Relaxed structures: Fm-3m YP(100) on Fm-3m RbF(100)

1 cell of YP(100) on 1 of RbF(100), with [01-1] along [011]; the film is strained by −1.4% and −1.4% in the plane and +0.5% along its normal. The learned potential PET-MAD placed the film on the substrate, for up to three pairs of terminations. DFT then relaxed up to 6 Å on each side of the interface, with the rest of the substrate held and the rest of the film rigid, and the same atoms of each slab alone.

The interface (7 F, 5 P, 7 Rb and 5 Y atoms), relaxed in r2SCAN+rVV10:
24
Lattice="3.9514 0 0 0 3.9514 0 0 0 44.8" pbc="T T F"
Rb 0 0.001 6.76
F 1.975 1.975 6.813
F 0.001 0.005 9.534
Rb 1.985 1.984 9.565
Rb 0 0 12.36
F 1.976 1.976 12.36
F 0 0 15.154
Rb 1.976 1.976 15.154
Rb 0 0 17.948
F 1.976 1.976 17.948
F 3.915 0.032 20.711
Rb 1.936 2.011 20.8
Rb 3.849 0.089 23.559
F 1.869 2.068 24.052
P 3.837 0.098 26.628
Y 1.862 2.073 26.578
P 1.859 2.076 29.443
Y 3.834 0.1 29.462
P 3.834 0.101 32.306
Y 1.858 2.077 32.306
P 1.854 2.079 35.131
Y 3.832 0.103 35.156
Y 1.857 2.081 37.895
P 3.833 0.105 38.016

The slab of Fm-3m RbF(100) alone (7 F and 7 Rb atoms), relaxed in r2SCAN+rVV10:
14
Lattice="3.9514 0 0 0 3.9514 0 0 0 30.24" pbc="T T F"
Rb 0 0.001 6.725
F 1.975 1.975 6.778
F 0.001 0.005 9.5
Rb 1.985 1.984 9.53
Rb 0 0 12.325
F 1.976 1.976 12.325
F 0 0 15.119
Rb 1.976 1.976 15.119
Rb 0 0 17.913
F 1.976 1.976 17.913
F 0.001 0 20.734
Rb 1.977 1.975 20.706
F 1.978 1.974 23.462
Rb 0.002 3.95 23.515

The strained slab of Fm-3m YP(100) alone (5 P and 5 Y atoms), relaxed in r2SCAN+rVV10:
10
Lattice="3.9514 0 0 0 3.9514 0 0 0 25.6" pbc="T T F"
P 3.817 0.112 7.09
Y 1.841 2.088 7.21
Y 3.816 0.11 9.949
P 1.839 2.086 9.973
P 3.82 0.111 12.8
Y 1.845 2.086 12.8
P 1.841 2.088 15.626
Y 3.819 0.112 15.65
Y 1.844 2.091 18.39
P 3.82 0.114 18.51
